Relaxed surfaces of AgSO4 (C2/c)

Miller indices refer to the conventional cell with roughly a = 8.1 Å, b = 5.2 Å, c = 8.1 Å, beta = 96.0°. A slab's termination, or an adsorbate's site, needn't be the most stable one. Unless it was free, the lattice is the bulk crystal's, which may come from another functional.

A (110) slab (8 Ag, 32 O and 8 S atoms), relaxed in r2SCAN:
48
Lattice="8.0338 0 0 0.8841 9.5513 0 0 0 23.1895" pbc="T T F"
O 3.115 2.422 8.173
Ag 3.873 4.63 8.203
O 3.447 6.776 8.153
O 0.689 2.037 8.345
O 5.996 3.746 8.507
O 1.022 6.758 8.506
O 6.503 8.437 8.456
O 2.312 8.76 8.843
S 1.902 2.585 8.97
O 1.763 4.123 9.041
S 2.35 7.294 8.982
Ag 7.787 0.42 9.471
Ag 8.14 5.262 9.598
S 6.007 3.153 9.845
S 6.459 7.963 9.808
O 6.066 1.679 9.867
O 6.447 6.449 9.941
O 2.009 2.024 10.331
O 2.47 6.855 10.395
O 5.201 8.374 10.511
O 4.758 3.542 10.574
O 7.208 3.686 10.593
O 7.648 8.458 10.587
Ag 3.78 1.895 11.585
Ag 4.24 6.836 11.628
O 0.366 0.274 12.626
O 0.82 5.037 12.603
O 3.271 5.186 12.643
O 2.814 0.355 12.698
O 5.556 1.857 12.814
O 6.008 6.724 12.881
O 1.574 2.282 13.265
S 1.557 0.767 13.403
S 2.015 5.568 13.364
O 1.953 7.041 13.351
Ag 7.915 3.467 13.6
Ag 8.269 8.305 13.741
O 6.256 4.608 14.142
S 5.675 1.431 14.232
S 6.118 6.145 14.235
O 6.601 9.518 14.383
O 7.002 1.977 14.704
O 2.015 4.965 14.697
O 1.515 0.298 14.756
O 7.333 6.685 14.863
Ag 4.148 4.096 15.012
O 4.909 6.298 15.038
O 4.576 1.952 15.054

A (110) slab with H added as an adsorbate (8 Ag, 1 H, 32 O and 8 S atoms, net moment 1 μB), relaxed in r2SCAN with the first 17 atoms held:
49
Lattice="8.0338 0 0 0.8841 9.5513 0 0 0 23.1895" pbc="T T F"
O 3.444 6.766 6.847
O 3.124 2.382 6.927
Ag 3.919 4.616 6.881
O 0.697 1.997 7.115
O 6.024 3.686 7.209
O 1.023 6.749 7.208
O 6.528 8.435 7.205
O 2.324 8.733 7.622
S 1.912 2.573 7.713
O 1.766 4.112 7.726
S 2.36 7.263 7.699
Ag 7.799 0.395 8.26
Ag 8.156 5.244 8.277
S 6.472 7.928 8.544
S 6.031 3.145 8.567
O 6.473 6.408 8.638
O 6.083 1.674 8.651
O 2.03 2.055 9.091
O 2.479 6.771 9.094
O 5.202 8.318 9.232
O 4.789 3.562 9.295
O 7.239 3.694 9.299
O 7.646 8.413 9.353
Ag 4.227 6.801 10.343
Ag 3.785 1.974 10.396
O 0.338 0.302 11.165
O 0.805 5.265 11.182
O 3.26 5.214 11.4
O 2.757 0.47 11.591
O 5.916 6.88 11.641
O 5.553 1.949 11.738
O 1.408 2.404 11.771
S 1.404 0.931 12.011
S 1.967 5.657 12.033
Ag 7.75 3.642 12.148
O 2.028 7.139 12.089
Ag 8.229 8.268 12.27
O 6.103 4.748 12.848
S 6.025 6.261 12.994
S 5.601 1.424 13.117
O 6.616 9.532 13.19
O 1.865 5.018 13.347
O 1.114 0.614 13.412
O 7.317 6.756 13.53
H 7.74 1.367 13.701
O 6.977 2.037 13.677
Ag 3.966 4.162 13.8
O 4.884 6.501 13.851
O 4.571 1.968 13.975

A (110) slab with H added as an adsorbate (8 Ag, 1 H, 32 O and 8 S atoms, net moment 1 μB), relaxed in r2SCAN with the first 17 atoms held:
49
Lattice="8.0338 0 0 0.8841 9.5513 0 0 0 23.1895" pbc="T T F"
O 3.444 6.766 6.847
O 3.124 2.382 6.927
Ag 3.919 4.616 6.881
O 0.697 1.997 7.115
O 6.024 3.686 7.209
O 1.023 6.749 7.208
O 6.528 8.435 7.205
O 2.324 8.733 7.622
S 1.912 2.573 7.713
O 1.766 4.112 7.726
S 2.36 7.263 7.699
Ag 7.799 0.395 8.26
Ag 8.156 5.244 8.277
S 6.472 7.928 8.544
S 6.031 3.145 8.567
O 6.473 6.408 8.638
O 6.083 1.674 8.651
O 2.009 2.061 9.098
O 2.485 6.766 9.093
O 5.199 8.298 9.24
O 4.785 3.582 9.274
O 7.24 3.693 9.294
O 7.642 8.419 9.358
Ag 3.762 2.001 10.341
Ag 4.261 6.73 10.339
O 0.485 0.292 11.304
O 0.865 5.089 11.279
O 3.319 5.142 11.431
O 2.945 0.375 11.528
O 5.988 6.806 11.641
O 5.476 2.124 11.659
O 2.06 7.07 12.02
O 1.632 2.254 12.127
S 2.028 5.589 12.067
S 1.625 0.761 12.172
Ag 8.319 8.308 12.33
Ag 7.924 3.487 12.386
H 5.423 9.36 12.581
O 5.432 0.027 12.935
S 5.55 1.617 13.04
O 6.266 4.73 12.955
S 6.133 6.233 13.012
O 1.955 5.047 13.426
O 1.521 0.183 13.484
O 7.391 6.816 13.546
O 6.892 1.828 13.561
O 4.462 2.043 13.893
O 4.977 6.5 13.856
Ag 4.049 4.286 13.977

A (110) slab with H added as an adsorbate (8 Ag, 1 H, 32 O and 8 S atoms, net moment 1 μB), relaxed in r2SCAN with the first 17 atoms held:
49
Lattice="8.0338 0 0 0.8841 9.5513 0 0 0 23.1895" pbc="T T F"
O 3.444 6.766 6.847
O 3.124 2.382 6.927
Ag 3.919 4.616 6.881
O 0.697 1.997 7.115
O 6.024 3.686 7.209
O 1.023 6.749 7.208
O 6.528 8.435 7.205
O 2.324 8.733 7.622
S 1.912 2.573 7.713
O 1.766 4.112 7.726
S 2.36 7.263 7.699
Ag 7.799 0.395 8.26
Ag 8.156 5.244 8.277
S 6.472 7.928 8.544
S 6.031 3.145 8.567
O 6.473 6.408 8.638
O 6.083 1.674 8.651
O 2.022 2.071 9.1
O 2.469 6.763 9.093
O 5.196 8.292 9.236
O 4.794 3.578 9.29
O 7.244 3.691 9.293
O 7.641 8.419 9.357
Ag 4.235 6.712 10.301
Ag 3.801 1.975 10.352
O 0.438 0.384 11.352
O 0.771 5.078 11.365
O 3.231 5.146 11.403
O 2.889 0.415 11.453
O 5.981 6.711 11.594
O 5.476 2.051 11.731
O 1.979 7.088 11.989
S 1.971 5.612 12.073
S 1.628 0.777 12.182
O 1.63 2.288 12.243
Ag 7.804 3.463 12.407
Ag 8.305 8.347 12.352
O 6.57 9.469 12.945
S 6.122 6.224 12.971
S 5.649 1.395 13.063
O 6.001 4.782 13.124
O 1.597 0.141 13.472
O 1.976 5.124 13.464
O 7.364 6.754 13.541
O 6.956 1.895 13.575
Ag 3.389 3.479 13.663
H 4.866 7.745 13.73
O 4.908 6.773 13.804
O 4.564 1.728 13.992

A (110) slab with H added as an adsorbate (8 Ag, 1 H, 32 O and 8 S atoms, net moment 1 μB), relaxed in r2SCAN with the first 17 atoms held:
49
Lattice="8.0338 0 0 0.8841 9.5513 0 0 0 23.1895" pbc="T T F"
O 3.444 6.766 6.847
O 3.124 2.382 6.927
Ag 3.919 4.616 6.881
O 0.697 1.997 7.115
O 6.024 3.686 7.209
O 1.023 6.749 7.208
O 6.528 8.435 7.205
O 2.324 8.733 7.622
S 1.912 2.573 7.713
O 1.766 4.112 7.726
S 2.36 7.263 7.699
Ag 7.799 0.395 8.26
Ag 8.156 5.244 8.277
S 6.472 7.928 8.544
S 6.031 3.145 8.567
O 6.473 6.408 8.638
O 6.083 1.674 8.651
O 2.022 2.068 9.1
O 2.472 6.772 9.096
O 5.202 8.295 9.243
O 4.792 3.569 9.294
O 7.244 3.688 9.29
O 7.647 8.419 9.352
Ag 3.827 1.909 10.289
Ag 4.197 6.767 10.372
O 2.76 0.306 11.295
O 0.713 5.048 11.31
O 3.162 5.178 11.416
O 5.513 1.78 11.61
O 0.347 0.244 11.687
O 5.89 6.693 11.668
S 1.628 0.801 12.095
O 1.605 2.267 12.102
S 1.877 5.548 12.096
O 1.85 7.035 12.125
Ag 7.752 3.443 12.397
Ag 8.14 8.163 12.588
O 6.009 4.579 12.922
S 5.54 1.31 13.029
S 5.916 6.092 13.031
O 6.468 9.385 13.121
O 1.848 4.948 13.435
O 1.859 0.297 13.555
O 6.758 1.907 13.625
O 4.309 1.73 13.746
O 7.172 6.578 13.662
H 2.76 0.595 13.831
Ag 3.889 3.955 13.751
O 4.723 6.355 13.81
